Relaxed structures: Amm2 BaTiO3(010) on P213 ZrOS(110)

2 cells of BaTiO3(010) on 1 of ZrOS(110), with [001] along [001]; the film is strained by +1.6% and +0.4% in the plane and −0.2% along its normal. The learned potential PET-MAD placed the film on the substrate, for up to three pairs of terminations. DFT then relaxed up to 6 Å on each side of the interface, with the rest of the substrate held and the rest of the film rigid, and the same atoms of each slab alone.

The strained slab of Amm2 BaTiO3(010) alone (14 Ba, 42 O and 14 Ti atoms), relaxed in r2SCAN+rVV10:
70
Lattice="5.708 0 0 0 8.0724 0 0 0 33.6" pbc="T T F"
O 0.397 2.183 7.184
O 0.397 6.219 7.183
Ba 4.703 0.186 8.221
Ba 4.703 4.222 8.221
O 1.975 0.146 8.355
Ti 1.615 2.218 8.417
O 1.976 4.182 8.355
Ti 1.615 6.254 8.417
O 3.441 2.171 9.655
O 3.44 6.207 9.655
O 0.503 2.178 9.842
O 0.503 6.213 9.841
O 4.731 0.114 11.124
Ti 4.591 2.286 11.126
O 4.73 4.15 11.124
Ti 4.591 6.322 11.125
Ba 1.837 0.201 11.175
Ba 1.837 4.237 11.175
O 3.314 2.171 12.505
O 3.314 6.207 12.505
O 0.469 2.171 12.604
O 0.47 6.207 12.604
O 1.877 0.105 13.972
Ba 4.667 0.206 13.971
Ti 1.739 2.29 13.972
O 1.877 4.141 13.972
Ba 4.667 4.242 13.971
Ti 1.739 6.326 13.972
O 0.488 2.159 15.369
O 3.342 2.159 15.401
O 0.488 6.195 15.369
O 3.342 6.195 15.401
O 4.731 0.105 16.8
Ba 1.813 0.206 16.798
Ti 4.593 2.29 16.799
O 4.731 4.141 16.8
Ba 1.813 4.242 16.798
Ti 4.593 6.326 16.799
O 0.488 2.159 18.229
O 3.342 2.159 18.197
O 0.488 6.195 18.229
O 3.342 6.195 18.197
O 1.877 0.105 19.627
Ba 4.667 0.206 19.625
Ti 1.739 2.29 19.627
O 1.877 4.141 19.627
Ba 4.667 4.242 19.625
Ti 1.739 6.326 19.627
O 0.488 2.159 21.024
O 0.488 6.195 21.024
O 3.342 2.159 21.056
O 3.342 6.195 21.056
Ba 1.834 0.2 22.415
Ba 1.834 4.236 22.415
O 4.726 0.102 22.47
Ti 4.591 2.281 22.476
O 4.726 4.138 22.47
Ti 4.591 6.317 22.476
O 0.491 2.17 23.765
O 0.491 6.206 23.765
O 3.431 2.155 23.934
O 3.431 6.191 23.934
Ti 1.615 2.237 25.178
Ti 1.615 6.274 25.178
O 1.982 0.122 25.252
O 1.982 4.158 25.252
Ba 4.697 0.186 25.402
Ba 4.697 4.222 25.402
O 0.414 2.168 26.43
O 0.414 6.204 26.43
